Relaxed structures from a DFT study of the Al vacancy on Al/Li-terminated L12 Al3Li(111)

They can include metastable forms and reference structures, such as a clean host or a free molecule. Learned potentials proposed many of the starting structures, and made any amorphous part.

A slab (Al44Li15), relaxed in r2SCAN with the first 24 atoms held:
59
Lattice="8.4873 -4.9002 0 8.4873 4.9002 0 0 0 24" pbc="T T F"
Li 5.658 -3.267 6.5
Al 8.487 -3.267 6.5
Al 1.415 -0.817 6.5
Al 4.244 -0.817 6.5
Al 7.073 -0.817 6.5
Al 9.902 -0.817 6.5
Al 12.731 -0.817 6.5
Li 2.829 1.633 6.5
Al 5.658 1.633 6.5
Li 8.487 1.633 6.5
Al 11.316 1.633 6.5
Al 7.073 4.083 6.5
Al 4.244 -2.45 8.81
Al 7.073 -2.45 8.81
Al 9.902 -2.45 8.81
Li 0 0 8.81
Al 2.829 0 8.81
Li 5.658 0 8.81
Al 8.487 0 8.81
Li 11.316 0 8.81
Al 14.146 0 8.81
Al 4.244 2.45 8.81
Al 7.073 2.45 8.81
Al 9.902 2.45 8.81
Al 7.083 -4.079 11.109
Al 5.658 -1.615 11.128
Li 8.502 -1.623 11.11
Al 11.31 -1.633 11.14
Li 14.126 -1.623 11.105
Al 1.42 0.804 11.1
Al 4.249 0.802 11.13
Al 7.076 0.806 11.108
Al 9.922 0.81 11.128
Al 12.73 0.818 11.122
Li 11.336 3.245 11.111
Al 8.502 3.274 11.095
Al 8.51 -3.263 13.38
Al 7.103 -0.834 13.415
Li 2.854 1.636 13.41
Li 8.52 1.598 13.372
Li 14.128 1.619 13.407
Al 5.668 1.66 13.385
Al 7.094 4.053 13.363
Al 9.936 4.062 13.366
Al 4.236 -0.851 13.467
Al 9.92 -0.829 13.492
Al 12.743 -0.773 13.468
Al 11.294 1.611 13.514
Al 0.12 0.019 15.625
Al 7.147 -2.481 15.722
Al 9.909 -2.477 15.68
Al 12.803 -2.393 15.699
Al 14.349 -0.077 15.659
Al 5.699 0.014 15.658
Al 7.147 2.409 15.653
Al 9.869 2.553 15.668
Li 8.553 -0.009 15.996
Li 12.727 2.306 15.971
Li 2.889 0.05 16.059

A slab (Al44Li15), relaxed in r2SCAN with the first 24 atoms held:
59
Lattice="8.4873 -4.9002 0 8.4873 4.9002 0 0 0 24" pbc="T T F"
Li 5.658 -3.267 6.5
Al 8.487 -3.267 6.5
Al 1.415 -0.817 6.5
Al 4.244 -0.817 6.5
Al 7.073 -0.817 6.5
Al 9.902 -0.817 6.5
Al 12.731 -0.817 6.5
Li 2.829 1.633 6.5
Al 5.658 1.633 6.5
Li 8.487 1.633 6.5
Al 11.316 1.633 6.5
Al 7.073 4.083 6.5
Al 4.244 -2.45 8.81
Al 7.073 -2.45 8.81
Al 9.902 -2.45 8.81
Li 0 0 8.81
Al 2.829 0 8.81
Li 5.658 0 8.81
Al 8.487 0 8.81
Li 11.316 0 8.81
Al 14.146 0 8.81
Al 4.244 2.45 8.81
Al 7.073 2.45 8.81
Al 9.902 2.45 8.81
Al 9.897 -4.084 11.106
Al 5.66 -1.623 11.121
Li 8.497 -1.623 11.109
Al 11.316 -1.625 11.137
Li 14.136 -1.623 11.109
Al 4.248 0.816 11.106
Al 7.069 0.813 11.113
Al 9.909 0.809 11.124
Al 12.724 0.809 11.124
Al 15.564 0.813 11.113
Li 11.316 3.241 11.097
Al 8.485 3.277 11.121
Al 8.478 -3.251 13.38
Al 4.227 -0.831 13.378
Al 7.086 -0.829 13.41
Li 2.829 1.627 13.392
Al 5.667 1.65 13.38
Li 8.514 1.606 13.418
Li 14.119 1.607 13.418
Al 7.059 4.071 13.41
Al 9.918 4.069 13.378
Al 9.903 -0.825 13.482
Al 12.73 -0.825 13.482
Al 11.316 1.581 13.486
Al 8.492 -4.831 15.641
Al 5.653 0.069 15.641
Al 7.059 -2.39 15.713
Al 9.864 -2.446 15.679
Al 4.233 -2.308 15.654
Al 4.281 2.454 15.679
Al 7.086 2.51 15.713
Al 9.912 2.592 15.654
Li 8.51 0.04 15.97
Li 14.122 0.041 15.97
Li 2.829 0.082 16.142

A slab (Al44Li15), relaxed in r2SCAN with the first 24 atoms held:
59
Lattice="8.4873 -4.9002 0 8.4873 4.9002 0 0 0 24" pbc="T T F"
Li 5.658 -3.267 6.5
Al 8.487 -3.267 6.5
Al 1.415 -0.817 6.5
Al 4.244 -0.817 6.5
Al 7.073 -0.817 6.5
Al 9.902 -0.817 6.5
Al 12.731 -0.817 6.5
Li 2.829 1.633 6.5
Al 5.658 1.633 6.5
Li 8.487 1.633 6.5
Al 11.316 1.633 6.5
Al 7.073 4.083 6.5
Al 4.244 -2.45 8.81
Al 7.073 -2.45 8.81
Al 9.902 -2.45 8.81
Li 0 0 8.81
Al 2.829 0 8.81
Li 5.658 0 8.81
Al 8.487 0 8.81
Li 11.316 0 8.81
Al 14.146 0 8.81
Al 4.244 2.45 8.81
Al 7.073 2.45 8.81
Al 9.902 2.45 8.81
Al 7.081 -4.078 11.122
Al 5.657 -1.619 11.126
Li 8.502 -1.632 11.113
Al 11.309 -1.63 11.138
Li 14.131 -1.623 11.097
Al 1.418 0.802 11.108
Al 4.248 0.802 11.12
Al 7.073 0.803 11.096
Al 9.92 0.806 11.124
Al 12.733 0.818 11.12
Al 8.505 3.278 11.099
Li 11.334 3.251 11.106
Al 8.518 -3.276 13.415
Al 7.096 -0.857 13.409
Al 4.236 -0.823 13.442
Al 12.751 -0.777 13.445
Li 2.847 1.628 13.405
Li 8.485 1.586 13.353
Li 14.111 1.628 13.448
Al 5.659 1.674 13.359
Al 9.94 4.047 13.39
Al 7.093 4.059 13.374
Al 9.908 -0.836 13.492
Al 11.279 1.635 13.463
Al 5.695 0.003 15.614
Al 7.115 2.403 15.625
Al 7.125 -2.523 15.738
Al 9.928 -2.492 15.706
Al 14.355 -0.077 15.681
Al 0.141 -0.017 15.67
Al 4.313 2.461 15.69
Al 9.811 2.465 15.655
Li 11.465 0.14 15.852
Li 2.927 -0.084 16.033
Li 8.457 -0.052 16.014

A slab (Al44Li15), relaxed in r2SCAN with the first 24 atoms held:
59
Lattice="8.4873 -4.9002 0 8.4873 4.9002 0 0 0 24" pbc="T T F"
Li 5.658 -3.267 6.5
Al 8.487 -3.267 6.5
Al 1.415 -0.817 6.5
Al 4.244 -0.817 6.5
Al 7.073 -0.817 6.5
Al 9.902 -0.817 6.5
Al 12.731 -0.817 6.5
Li 2.829 1.633 6.5
Al 5.658 1.633 6.5
Li 8.487 1.633 6.5
Al 11.316 1.633 6.5
Al 7.073 4.083 6.5
Al 4.244 -2.45 8.81
Al 7.073 -2.45 8.81
Al 9.902 -2.45 8.81
Li 0 0 8.81
Al 2.829 0 8.81
Li 5.658 0 8.81
Al 8.487 0 8.81
Li 11.316 0 8.81
Al 14.146 0 8.81
Al 4.244 2.45 8.81
Al 7.073 2.45 8.81
Al 9.902 2.45 8.81
Al 7.096 -4.086 11.106
Al 5.649 -1.621 11.116
Li 8.504 -1.62 11.112
Al 11.318 -1.637 11.145
Li 14.14 -1.625 11.107
Al 1.421 0.81 11.109
Al 4.241 0.818 11.121
Al 7.056 0.813 11.121
Al 9.908 0.795 11.117
Al 12.73 0.794 11.127
Li 11.323 3.233 11.093
Al 8.504 3.266 11.111
Al 8.51 -3.253 13.381
Al 4.222 -0.842 13.399
Al 7.099 -0.836 13.397
Al 5.653 1.645 13.421
Li 8.502 1.575 13.399
Al 11.298 1.583 13.438
Li 14.14 1.624 13.364
Al 7.083 4.06 13.379
Al 9.936 4.06 13.381
Al 9.942 -0.851 13.536
Al 12.755 -0.806 13.48
Li 2.858 1.63 13.478
Al 5.677 -0.065 15.638
Al 0.02 0.005 15.638
Al 9.864 2.521 15.633
Al 7.101 -2.471 15.677
Al 9.796 -2.544 15.739
Al 14.251 0.011 15.672
Al 7.075 2.436 15.705
Al 12.686 2.411 15.67
Li 12.695 -2.32 16.007
Li 8.52 -0.037 16.015
Li 2.802 -0.033 16.084

A slab (Al44Li15), relaxed in r2SCAN with the first 24 atoms held:
59
Lattice="8.4873 -4.9002 0 8.4873 4.9002 0 0 0 24" pbc="T T F"
Li 5.658 -3.267 6.5
Al 8.487 -3.267 6.5
Al 1.415 -0.817 6.5
Al 4.244 -0.817 6.5
Al 7.073 -0.817 6.5
Al 9.902 -0.817 6.5
Al 12.731 -0.817 6.5
Li 2.829 1.633 6.5
Al 5.658 1.633 6.5
Li 8.487 1.633 6.5
Al 11.316 1.633 6.5
Al 7.073 4.083 6.5
Al 4.244 -2.45 8.81
Al 7.073 -2.45 8.81
Al 9.902 -2.45 8.81
Li 0 0 8.81
Al 2.829 0 8.81
Li 5.658 0 8.81
Al 8.487 0 8.81
Li 11.316 0 8.81
Al 14.146 0 8.81
Al 4.244 2.45 8.81
Al 7.073 2.45 8.81
Al 9.902 2.45 8.81
Al 7.097 -4.091 11.112
Al 5.645 -1.621 11.108
Li 8.502 -1.625 11.105
Al 11.318 -1.639 11.144
Li 14.143 -1.624 11.096
Al 1.421 0.809 11.125
Al 4.236 0.819 11.117
Al 7.056 0.813 11.111
Al 9.91 0.795 11.117
Al 12.725 0.795 11.123
Li 11.317 3.238 11.095
Al 8.506 3.266 11.123
Li 14.135 1.63 13.348
Al 8.509 -3.264 13.394
Al 4.21 -0.832 13.39
Al 7.103 -0.848 13.372
Al 12.774 -0.813 13.438
Al 5.671 1.635 13.387
Li 8.5 1.578 13.402
Al 11.303 1.6 13.435
Al 9.934 4.049 13.417
Al 7.08 4.064 13.401
Al 9.93 -0.859 13.496
Li 2.866 1.641 13.553
Al 7.045 -2.488 15.642
Al 5.679 -0.057 15.589
Al 0.028 0.009 15.688
Al 14.225 -0.007 15.683
Al 7.006 2.433 15.708
Al 12.703 2.438 15.673
Al 9.842 2.496 15.671
Al 9.706 -2.504 15.778
Li 11.398 -0.167 15.856
Li 8.41 -0.025 16.007
Li 2.815 0.041 16.131

A slab (Al44Li15), relaxed in r2SCAN with the first 24 atoms held:
59
Lattice="8.4873 -4.9002 0 8.4873 4.9002 0 0 0 24" pbc="T T F"
Li 5.658 -3.267 6.5
Al 8.487 -3.267 6.5
Al 1.415 -0.817 6.5
Al 4.244 -0.817 6.5
Al 7.073 -0.817 6.5
Al 9.902 -0.817 6.5
Al 12.731 -0.817 6.5
Li 2.829 1.633 6.5
Al 5.658 1.633 6.5
Li 8.487 1.633 6.5
Al 11.316 1.633 6.5
Al 7.073 4.083 6.5
Al 4.244 -2.45 8.81
Al 7.073 -2.45 8.81
Al 9.902 -2.45 8.81
Li 0 0 8.81
Al 2.829 0 8.81
Li 5.658 0 8.81
Al 8.487 0 8.81
Li 11.316 0 8.81
Al 14.146 0 8.81
Al 4.244 2.45 8.81
Al 7.073 2.45 8.81
Al 9.902 2.45 8.81
Al 9.897 -4.084 11.139
Al 5.647 -1.612 11.122
Li 8.484 -1.632 11.101
Al 11.322 -1.629 11.133
Li 14.145 -1.63 11.099
Al 4.242 0.824 11.123
Al 7.056 0.821 11.103
Al 9.913 0.803 11.105
Al 12.726 0.803 11.123
Al 15.57 0.807 11.122
Al 8.491 3.283 11.131
Li 11.318 3.264 11.09
Li 5.659 -3.267 13.393
Al 8.475 -3.269 13.424
Al 9.891 -0.87 13.407
Al 4.227 -0.792 13.421
Al 7.106 -0.835 13.393
Al 12.764 -0.821 13.439
Li 8.533 1.591 13.377
Al 5.699 1.656 13.393
Al 11.347 1.659 13.38
Al 9.933 4.062 13.433
Li 2.848 1.639 13.537
Al 7.066 4.055 13.452
Al 11.298 -0.064 15.618
Al 5.738 0.065 15.609
Al 4.27 -2.41 15.675
Al 7.051 -2.424 15.684
Al 0.036 -0.009 15.716
Al 7.23 2.412 15.663
Al 9.992 2.426 15.677
Al 9.762 -2.45 15.777
Li 14.137 -0.049 15.979
Li 2.846 0.028 16.07
Li 8.531 -0.012 16.088
